Relaxed surfaces of V6Sn2C (P-3m1)

Miller indices refer to the conventional cell with roughly a = 5.7 Å, c = 4.5 Å. A slab's termination, or an adsorbate's site, needn't be the most stable one. Unless it was free, the lattice is the bulk crystal's, which may come from another functional.

A (10-10) slab (3 C, 6 Sn and 18 V atoms), relaxed in PBEsol:
27
Lattice="4.4691 0 0 0 5.6691 0 0 0 27.6523" pbc="T T F"
Sn 3.477 0 7.176
V 3.28 2.835 7.431
V 1.273 1.494 8.139
V 1.273 4.175 8.139
C 0.035 2.835 8.916
V 3.266 1.47 9.699
V 3.266 4.199 9.699
Sn 1.025 0 10.549
V 1.22 2.835 10.505
Sn 3.456 2.835 12.191
V 3.253 0 12.257
V 1.218 1.356 13.045
V 1.218 4.313 13.045
C 0 0 13.826
V 3.251 1.356 14.607
V 3.251 4.313 14.607
V 1.216 0 15.395
Sn 1.014 2.835 15.462
Sn 3.444 0 17.103
V 3.249 2.835 17.148
V 1.203 1.47 17.954
V 1.203 4.199 17.954
C 4.434 2.835 18.736
V 3.197 1.494 19.513
V 3.197 4.175 19.513
V 1.189 2.835 20.222
Sn 0.992 0 20.476

A (21-30) slab (6 C, 12 Sn and 36 V atoms), relaxed in PBEsol:
54
Lattice="4.4691 0 0 0 14.9991 0 0 0 26.7964" pbc="T T F"
V 3.255 11.319 7.544
V 1.239 9.882 7.79
Sn 3.494 14.037 8.092
V 1.271 12.341 8.598
C 0.013 10.818 8.928
V 3.239 9.27 9.15
V 3.308 1.558 9.245
Sn 1.031 7.529 9.227
V 1.312 0.091 9.514
Sn 3.451 4.276 9.799
V 3.273 11.849 10.108
V 1.259 2.639 10.34
V 1.234 10.276 10.385
C 0.064 1.089 10.662
V 3.259 6.928 10.854
V 3.302 14.54 10.965
V 1.209 5.438 11.117
Sn 1.048 12.92 11.375
V 3.25 2.099 11.809
Sn 3.462 9.659 11.927
V 1.227 7.973 12.083
V 1.23 0.604 12.194
C 4.464 6.427 12.335
V 3.238 4.88 12.603
Sn 1.006 3.256 13.049
V 3.272 12.3 12.968
V 1.215 10.794 13.233
V 3.255 7.42 13.563
Sn 3.463 14.957 13.748
V 1.197 5.914 13.829
V 1.231 13.334 14.193
C 0.005 11.786 14.461
V 3.239 2.61 14.602
V 3.243 10.24 14.714
Sn 1.007 8.554 14.87
V 1.219 1.115 14.988
Sn 3.421 5.294 15.421
V 3.26 12.775 15.679
V 1.167 3.673 15.831
V 1.211 11.285 15.943
C 4.405 2.125 16.134
V 3.235 7.938 16.411
V 3.21 0.575 16.456
V 1.196 6.364 16.689
Sn 1.018 13.937 16.998
V 3.157 3.123 17.283
V 1.161 1.656 17.551
V 1.23 8.943 17.647
Sn 3.438 10.684 17.569
C 4.456 7.395 17.868
V 3.199 5.873 18.199
Sn 0.975 4.176 18.705
V 3.23 8.332 19.006
V 1.214 6.895 19.252

A (11-20) slab (4 C, 8 Sn and 24 V atoms), relaxed in PBEsol:
36
Lattice="4.4691 0 0 0 9.8192 0 0 0 25.7749" pbc="T T F"
V 3.232 0.724 7.511
V 1.237 9.095 7.511
Sn 3.44 3.289 8.518
Sn 1.029 6.531 8.518
V 1.236 1.575 8.742
V 3.233 8.245 8.742
C 0 0 8.781
V 1.209 4.155 10.028
V 3.26 5.664 10.028
V 3.246 0.777 10.131
V 1.223 9.042 10.131
V 3.245 3.34 11.404
C 0 4.91 11.4
V 1.224 6.48 11.404
Sn 1.012 1.669 11.538
Sn 3.457 8.15 11.538
V 1.211 4.15 12.779
V 3.258 5.669 12.779
V 3.258 0.759 12.995
V 1.211 9.06 12.995
Sn 3.457 3.24 14.237
Sn 1.012 6.579 14.237
C 0 0 14.375
V 1.224 1.57 14.37
V 3.245 8.249 14.37
V 1.223 4.133 15.644
V 3.246 5.687 15.644
V 3.26 0.755 15.747
V 1.209 9.065 15.747
V 3.233 3.335 17.033
C 0 4.91 16.994
V 1.236 6.484 17.033
Sn 1.029 1.621 17.257
Sn 3.44 8.198 17.257
V 1.237 4.186 18.264
V 3.232 5.634 18.264
